Relaxed crystal structures

FeGa2F9 (P-3m1), relaxed in r2SCAN+U:
{"group": "P-3m1", "cell": {"a": 5.365, "c": 6.575}, "sites": [["Fe", "1a", 0, 0, 0], ["Ga", "2d", "1/3", "2/3", 0.3366], ["F", "3f", 0.5, 0, 0.5], ["F", "6i", 0.1688, 0.8312, 0.1704]]}

CaFeF6 (P-1), relaxed in r2SCAN+U:
{"group": "P-1", "cell": {"a": 5.372, "b": 5.886, "c": 5.7, "alpha": 55.22, "beta": 51.9, "gamma": 55.71}, "sites": [["Fe", "1a", 0, 0, 0], ["Ca", "1h", 0.5, 0.5, 0.5], ["F", "2i", 0.3887, 0.0583, 0.7752], ["F", "2i", 0.7981, 0.3457, 0.0925], ["F", "2i", 0.0769, 0.7797, 0.3563]]}

CaFeF6 (C2/c), relaxed in r2SCAN+U:
{"group": "C2/c", "cell": {"a": 5.281, "b": 8.634, "c": 9.73, "beta": 88.34}, "sites": [["Ca", "4a", 0, 0, 0], ["Fe", "4e", 0, 0.3416, 0.25], ["F", "8f", 0.7095, 0.344, 0.1351], ["F", "8f", 0.1418, 0.195, 0.1415], ["F", "8f", 0.144, 0.4873, 0.1418]]}

MgFeF6 (P-1), relaxed in r2SCAN+U:
{"group": "P-1", "cell": {"a": 5.374, "b": 5.225, "c": 5.269, "alpha": 56.17, "beta": 57.05, "gamma": 56.08}, "sites": [["Fe", "1a", 0, 0, 0], ["Mg", "1h", 0.5, 0.5, 0.5], ["F", "2i", 0.362, 0.1323, 0.7539], ["F", "2i", 0.7657, 0.3588, 0.1111], ["F", "2i", 0.1172, 0.7675, 0.3527]]}

LiMgFeF6 (P312), relaxed in r2SCAN+U:
{"group": "P312", "cell": {"a": 4.931, "c": 4.428}, "sites": [["Fe", "1a", 0, 0, 0], ["Mg", "1d", "1/3", "2/3", 0.5], ["Li", "1f", "2/3", "1/3", 0.5], ["F", "6l", 0.3224, 0.996, 0.2535]]}

MgFeF6 (P-1), relaxed in r2SCANh:
{"group": "P-1", "cell": {"a": 5.35, "b": 5.216, "c": 5.247, "alpha": 56.34, "beta": 57.15, "gamma": 56.2}, "sites": [["Fe", "1a", 0, 0, 0], ["Mg", "1h", 0.5, 0.5, 0.5], ["F", "2i", 0.3599, 0.1344, 0.7536], ["F", "2i", 0.7667, 0.353, 0.1142], ["F", "2i", 0.1195, 0.7686, 0.348]]}
